Relaxed structures from a DFT study of a free-standing (100) film of 4 cation layers cut from cubic (Fm-3m) HfO2; bare

They can include metastable forms, forms that only their symmetry keeps from distorting, and reference structures, such as a clean host or a free molecule. Many lattices were held, and may come from another functional. Learned potentials proposed many of the starting structures, and made any amorphous part.

A film (8 Hf and 16 O atoms), relaxed in r2SCAN+rVV10:
24
Lattice="5.0398 0 0 0 5.0398 0 0 0 24" pbc="T T F"
O 1.28 3.724 7.019
O 3.605 1.148 7.298
Hf 0.021 4.913 7.982
Hf 2.445 2.507 8.176
O 0.866 1.441 8.838
O 3.769 3.835 9.12
O 1.218 3.88 9.558
O 3.249 1.523 10.056
Hf 0.011 2.522 10.541
Hf 2.451 4.887 10.865
O 0.577 0.755 11.386
O 3.852 3.618 11.91
O 1.335 3.331 12.031
O 2.832 0.714 12.715
Hf 5.013 4.954 13.14
Hf 2.676 2.598 13.459
O 4.709 1.765 13.898
O 1.341 4.112 14.423
O 3.841 3.912 14.828
O 1.906 1.668 15.184
Hf 0.236 2.64 15.787
Hf 2.595 5.032 15.981
O 4.164 1.197 16.609
O 1.391 3.841 16.981

A film (8 Hf and 16 O atoms), relaxed in r2SCAN+rVV10:
24
Lattice="5.0398 0 0 0 5.0398 0 0 0 24.1" pbc="T T F"
O 3.568 3.148 7.021
O 1.011 0.814 7.227
Hf 4.817 4.392 7.923
Hf 2.327 2.003 8.143
O 3.575 0.579 8.778
O 1.227 3.532 9.056
O 3.762 3.205 9.644
O 1.408 1.154 9.963
Hf 2.638 4.666 10.532
Hf 0.132 2.381 10.888
O 3.916 0.866 11.44
O 1.202 3.911 11.804
O 3.711 3.513 12.296
O 0.998 1.519 12.66
Hf 4.782 0.004 13.212
Hf 2.276 2.758 13.568
O 3.506 1.231 14.138
O 1.152 4.219 14.456
O 3.687 3.892 15.044
O 1.339 1.805 15.322
Hf 2.587 0.381 15.957
Hf 0.097 3.032 16.177
O 3.903 1.57 16.873
O 1.346 4.276 17.079
